Relaxed structures from a DFT study of Y vacancy in Al3Y (P63/mmc)

They can include metastable forms and reference structures, such as a clean host or a free molecule. Learned potentials proposed many of the starting structures, and made any amorphous part.

A periodic cell (Al72Y23), relaxed in r2SCAN:
95
Lattice="6.2992 -10.9106 0 -6.2992 -10.9106 0 0 0 -13.7064" pbc="T T T"
Y -0.002 -7.285 -12.692
Al -4.934 -10.119 -12.571
Al -1.353 -10.113 -12.558
Al 1.349 -10.113 -12.558
Al 4.93 -10.119 -12.571
Al -3.134 -7.041 -12.551
Al 3.13 -7.04 -12.551
Al -1.782 -4.691 -12.553
Al 1.778 -4.69 -12.553
Al -0.002 -1.571 -12.572
Y -0.002 -18.183 -12.531
Al -1.787 -15.587 -12.539
Al 1.783 -15.587 -12.538
Y -3.145 -12.732 -12.532
Y 3.141 -12.732 -12.532
Al -0.002 -12.465 -12.541
Al -0.002 -20.243 -10.277
Al -1.861 -17.194 -10.259
Al 1.856 -17.194 -10.259
Al -3.22 -14.834 -10.257
Al 3.216 -14.834 -10.256
Al -4.932 -11.701 -10.278
Al 4.928 -11.701 -10.278
Y -3.18 -9.117 -10.312
Y 3.176 -9.117 -10.312
Y -0.002 -3.594 -10.33
Y -0.002 -14.537 -10.228
Al -1.357 -11.61 -10.237
Al 1.354 -11.61 -10.237
Al -0.002 -9.097 -10.21
Al -1.515 -6.403 -10.176
Al 1.513 -6.401 -10.177
Y -0.002 -18.182 -8
Al -1.878 -15.622 -8.005
Al 1.874 -15.621 -8.005
Y -3.155 -12.733 -8.002
Y 3.151 -12.733 -8.002
Al -0.002 -12.38 -7.978
Al -4.931 -10.119 -7.994
Al 4.926 -10.119 -7.994
Al -1.368 -9.994 -7.956
Al 1.364 -9.994 -7.956
Al -3.017 -7.123 -7.994
Al 3.011 -7.124 -7.994
Al -1.629 -4.722 -7.996
Al 1.624 -4.723 -7.996
Al -0.002 -1.582 -7.995
Al -0.002 -7.509 -7.697
Y -0.002 -14.529 -5.782
Al -0.002 -20.245 -5.716
Al -1.836 -17.173 -5.733
Al 1.831 -17.173 -5.733
Al -3.203 -14.796 -5.731
Al 3.198 -14.796 -5.731
Al -4.922 -11.701 -5.714
Al 4.918 -11.701 -5.714
Al -1.377 -11.613 -5.72
Al 1.372 -11.611 -5.72
Y -3.2 -9.108 -5.681
Y 3.196 -9.108 -5.681
Al -1.649 -6.299 -5.74
Al 1.645 -6.299 -5.739
Y -0.002 -3.583 -5.667
Y -0.002 -18.183 -3.458
Al -1.777 -15.569 -3.439
Al 1.773 -15.569 -3.439
Y -3.158 -12.736 -3.442
Y 3.154 -12.736 -3.442
Al -0.002 -12.514 -3.439
Al -4.934 -10.12 -3.42
Al -1.354 -10.133 -3.449
Al 1.351 -10.133 -3.449
Al 4.929 -10.12 -3.421
Y -0.002 -7.289 -3.355
Al -3.135 -7.039 -3.441
Al 3.131 -7.039 -3.441
Al -1.781 -4.667 -3.429
Al 1.777 -4.667 -3.429
Al -0.002 -1.57 -3.415
Al -1.374 -11.726 -1.158
Al 1.37 -11.726 -1.158
Al -0.002 -9.394 -1.162
Al -1.82 -6.233 -1.159
Al 1.817 -6.233 -1.159
Al -0.002 -20.227 -1.141
Al -1.76 -17.158 -1.14
Al 1.756 -17.158 -1.14
Al -3.132 -14.77 -1.137
Al 3.128 -14.77 -1.137
Y -0.002 -14.551 -1.118
Al -4.92 -11.706 -1.135
Al 4.916 -11.706 -1.136
Y -3.139 -9.092 -1.143
Y 3.135 -9.092 -1.143
Y -0.002 -3.65 -1.135

A periodic cell (Al72Y23), relaxed in r2SCAN:
95
Lattice="6.2992 -10.9106 0 -6.2992 -10.9106 0 0 0 -13.7064" pbc="T T T"
Al 1.754 -15.578 -12.556
Al -1.756 -15.535 -12.553
Y -3.118 -12.705 -12.554
Al -4.92 -10.157 -12.586
Al 4.989 -10.184 -12.584
Al -1.367 -10.094 -12.558
Y 0.026 -7.264 -12.623
Al -3.161 -7.053 -12.568
Al 3.163 -6.948 -12.562
Al 0.021 -1.639 -12.568
Y -0.021 -18.213 -12.546
Y 3.135 -12.723 -12.548
Al -0.01 -12.465 -12.545
Al 1.306 -10.113 -12.537
Al -1.771 -4.677 -12.544
Al 1.777 -4.624 -12.545
Y 3.221 -9.086 -10.443
Al -0.004 -20.29 -10.277
Al 1.808 -17.194 -10.275
Al -3.141 -14.777 -10.276
Al 3.15 -14.845 -10.305
Al -4.919 -11.735 -10.28
Al 4.944 -11.728 -10.291
Al 1.374 -11.63 -10.269
Y -3.21 -9.116 -10.333
Al -1.708 -6.354 -10.255
Al -1.818 -17.168 -10.242
Y 0.006 -14.528 -10.236
Al -1.343 -11.612 -10.25
Al 1.735 -6.316 -10.233
Y -0.003 -3.68 -10.218
Al 0.054 -8.998 -9.961
Y 3.176 -12.848 -8.062
Al 1.829 -10.155 -8.054
Al 0.03 -6.485 -8.067
Y 0.021 -18.207 -8.028
Al -1.762 -15.668 -7.96
Al 1.764 -15.647 -7.993
Y -3.142 -12.733 -7.957
Al 0.065 -12.359 -7.951
Al -4.973 -10.118 -7.994
Al -1.529 -10.084 -8.036
Al 4.768 -10.063 -7.968
Al -3.053 -7.151 -7.979
Al -1.867 -4.654 -7.991
Al 1.883 -4.601 -7.993
Al -0.043 -1.55 -7.99
Al 3.017 -7.326 -7.878
Y 0.265 -8.73 -6.119
Al -0.168 -20.2 -5.717
Al -1.775 -17.284 -5.714
Al 1.799 -17.189 -5.713
Al -3.12 -14.817 -5.694
Al 3.163 -14.816 -5.702
Y 0.025 -14.507 -5.724
Al -5.023 -11.674 -5.712
Al 4.764 -11.654 -5.721
Al 1.55 -11.561 -5.732
Al -1.261 -11.537 -5.733
Y -3.277 -9.13 -5.655
Al -1.697 -6.326 -5.725
Al 1.765 -6.208 -5.694
Y -0.005 -3.619 -5.724
Y -3.119 -12.685 -3.493
Al 0.063 -12.407 -3.451
Al -1.265 -10.013 -3.487
Al 1.543 -9.976 -3.5
Al 4.715 -10.036 -3.487
Al 3.122 -7.254 -3.502
Y 0.009 -18.186 -3.397
Al -1.754 -15.608 -3.439
Al 1.754 -15.575 -3.42
Y 3.137 -12.783 -3.4
Al -5.041 -10.123 -3.429
Al -3.162 -7.032 -3.413
Al -1.802 -4.664 -3.429
Al 1.812 -4.653 -3.417
Al -0.069 -1.568 -3.442
Y -0.011 -7.165 -3.246
Al -3.115 -14.736 -1.155
Al -4.928 -11.727 -1.163
Al -1.353 -11.668 -1.18
Al 1.378 -11.663 -1.162
Al 4.917 -11.716 -1.156
Y -3.159 -9.102 -1.169
Y -0.009 -3.664 -1.161
Al -0.02 -20.263 -1.149
Al 1.747 -17.151 -1.126
Al -1.758 -17.135 -1.147
Al 3.122 -14.779 -1.125
Y 0.009 -14.5 -1.148
Al 0.016 -9.344 -1.142
Al -1.838 -6.227 -1.109
Al 1.855 -6.204 -1.141
Y 3.156 -9.069 -1.017

A periodic cell (Al72Y23), relaxed in r2SCAN:
95
Lattice="6.2992 -10.9106 0 -6.2992 -10.9106 0 0 0 -13.7064" pbc="T T T"
Y 0.004 -7.297 -12.666
Y 3.169 -12.775 -12.568
Y -3.165 -12.704 -12.56
Al 0.03 -12.541 -12.551
Al -1.32 -10.166 -12.563
Al -4.966 -10.124 -12.56
Al 1.398 -10.141 -12.553
Al 4.898 -10.108 -12.558
Al 3.127 -7.024 -12.555
Al -1.749 -4.695 -12.551
Al 1.772 -4.645 -12.591
Al -0.019 -1.563 -12.59
Y 0.019 -18.164 -12.514
Al 1.836 -15.609 -12.527
Al -1.78 -15.55 -12.549
Al -3.095 -7.004 -12.525
Y -3.135 -9.143 -10.388
Y 0.034 -3.55 -10.352
Al 0.018 -20.234 -10.265
Al -1.853 -17.133 -10.285
Al -3.191 -14.78 -10.275
Al 3.255 -14.831 -10.264
Al -4.931 -11.667 -10.256
Al -1.363 -11.705 -10.27
Al 1.394 -11.723 -10.292
Al 4.917 -11.685 -10.282
Al -0.028 -9.225 -10.257
Al 1.63 -6.258 -10.265
Al 1.972 -17.229 -10.176
Y 0.059 -14.606 -10.225
Y 3.132 -9.071 -10.246
Al -1.484 -6.416 -10.041
Y -0.064 -18.146 -8.062
Al -1.579 -4.554 -8.052
Al -1.837 -15.548 -7.999
Y -3.168 -12.746 -7.981
Y 3.148 -12.738 -7.968
Al -0.028 -12.483 -8.007
Al 1.378 -10.185 -8.009
Al -1.469 -10.082 -7.966
Al 4.994 -10.088 -7.983
Al 0.54 -7.59 -8.043
Al 3.161 -6.98 -7.977
Al 1.644 -4.67 -7.999
Al 0.012 -1.573 -8.001
Al 1.933 -15.769 -7.948
Al -4.735 -9.954 -7.917
Y -2.28 -7.263 -6.974
Al 3.25 -15.069 -5.768
Al -0.04 -9.207 -5.766
Al 1.61 -6.304 -5.763
Al 0.072 -20.116 -5.705
Al 1.521 -17.25 -5.652
Al -1.777 -17.161 -5.703
Al -3.19 -14.817 -5.721
Y 0.012 -14.54 -5.738
Al -1.308 -11.763 -5.706
Al -4.996 -11.686 -5.732
Al 1.371 -11.659 -5.714
Al 4.929 -11.634 -5.71
Y 3.16 -9.079 -5.731
Y -0.003 -3.567 -5.655
Al -3.121 -9.783 -5.595
Al -3.155 -7.357 -3.717
Y 3.165 -12.813 -3.5
Y -3.163 -12.696 -3.466
Al -1.817 -4.837 -3.5
Al 1.762 -15.688 -3.44
Al -1.784 -15.554 -3.422
Al 0.011 -12.524 -3.413
Al -1.418 -10.062 -3.435
Al 1.366 -10.122 -3.449
Al 4.934 -10.086 -3.435
Al -4.871 -10.007 -3.436
Al 3.127 -7.017 -3.447
Al 1.765 -4.671 -3.442
Al 0.002 -1.514 -3.425
Y -0.093 -18.175 -3.337
Y 0.032 -7.303 -3.337
Al 1.793 -17.194 -1.152
Al 3.15 -14.84 -1.18
Al 1.403 -11.752 -1.159
Al -4.936 -11.68 -1.153
Al -1.365 -11.739 -1.154
Al 4.898 -11.696 -1.158
Al 0.019 -9.392 -1.151
Al -1.837 -6.274 -1.187
Al 1.797 -6.214 -1.153
Y -0.028 -3.642 -1.188
Al -0.021 -20.231 -1.111
Al -1.791 -17.13 -1.113
Al -3.147 -14.749 -1.148
Y 0.029 -14.587 -1.132
Y -3.134 -9.106 -1.056
Y 3.132 -9.065 -1.149

A periodic cell (Al72Y23), relaxed in r2SCAN:
95
Lattice="6.2992 -10.9106 0 -6.2992 -10.9106 0 0 0 -13.7064" pbc="T T T"
Y -0.001 -7.26 -12.685
Al -1.778 -15.559 -12.56
Al 1.776 -15.559 -12.56
Al -0.001 -12.482 -12.56
Al -4.936 -10.109 -12.591
Al -1.358 -10.104 -12.568
Al 1.356 -10.104 -12.568
Al 4.935 -10.109 -12.591
Al -3.142 -7.012 -12.568
Al 3.141 -7.012 -12.568
Al -1.785 -4.662 -12.568
Al 1.784 -4.662 -12.568
Al -0.001 -1.56 -12.591
Y -0.001 -18.166 -12.548
Y -3.147 -12.717 -12.548
Y 3.145 -12.717 -12.548
Al -0.001 -20.227 -10.289
Al -1.844 -17.169 -10.275
Al 1.842 -17.169 -10.275
Al -3.205 -14.811 -10.275
Al 3.204 -14.811 -10.275
Al -4.932 -11.686 -10.289
Al 4.93 -11.686 -10.289
Al -1.362 -11.619 -10.275
Al 1.361 -11.619 -10.275
Y -3.181 -9.096 -10.332
Y 3.179 -9.096 -10.332
Y -0.001 -3.587 -10.332
Y -0.001 -14.533 -10.237
Al -0.001 -9.098 -10.232
Al -1.593 -6.34 -10.231
Al 1.591 -6.34 -10.231
Y -0.001 -18.161 -8.011
Al -1.862 -15.608 -8.011
Al 1.86 -15.607 -8.011
Y -3.143 -12.719 -8.011
Y 3.141 -12.719 -8.011
Al -0.001 -12.384 -8.011
Al -4.928 -10.104 -8.011
Al 4.927 -10.104 -8.011
Al -1.373 -9.952 -8.011
Al 1.372 -9.952 -8.011
Al -3.019 -7.102 -8.011
Al 3.017 -7.102 -8.011
Al -1.647 -4.724 -8.011
Al 1.645 -4.724 -8.011
Al -0.001 -1.569 -8.011
Y -0.001 -14.533 -5.786
Al -0.001 -9.097 -5.791
Al -1.593 -6.34 -5.791
Al 1.591 -6.34 -5.791
Al -0.001 -20.227 -5.733
Al -1.844 -17.169 -5.747
Al 1.843 -17.169 -5.747
Al -3.205 -14.811 -5.747
Al 3.204 -14.811 -5.747
Al -4.932 -11.686 -5.732
Al 4.93 -11.686 -5.733
Al -1.362 -11.619 -5.747
Al 1.36 -11.619 -5.747
Y -3.181 -9.095 -5.689
Y 3.179 -9.095 -5.69
Y -0.001 -3.587 -5.689
Y -0.001 -18.165 -3.474
Al -1.777 -15.559 -3.462
Al 1.776 -15.559 -3.462
Y -3.147 -12.717 -3.474
Y 3.145 -12.717 -3.474
Al -0.001 -12.482 -3.462
Al -1.357 -10.103 -3.454
Al 1.356 -10.103 -3.454
Al -3.142 -7.012 -3.454
Al 3.141 -7.012 -3.454
Al -1.785 -4.662 -3.454
Al 1.784 -4.662 -3.454
Al -4.936 -10.109 -3.431
Al 4.935 -10.109 -3.431
Al -0.001 -1.56 -3.431
Y -0.001 -7.259 -3.337
Al -0.001 -20.209 -1.158
Al -1.754 -17.137 -1.158
Al 1.752 -17.137 -1.158
Al -3.132 -14.749 -1.158
Al 3.131 -14.749 -1.158
Y -0.001 -14.533 -1.158
Al -4.916 -11.695 -1.158
Al -1.379 -11.713 -1.158
Al 1.378 -11.713 -1.158
Al 4.915 -11.695 -1.158
Al -0.001 -9.371 -1.158
Y -3.137 -9.07 -1.158
Y 3.135 -9.07 -1.158
Al -1.829 -6.204 -1.157
Al 1.828 -6.204 -1.158
Y -0.001 -3.638 -1.158
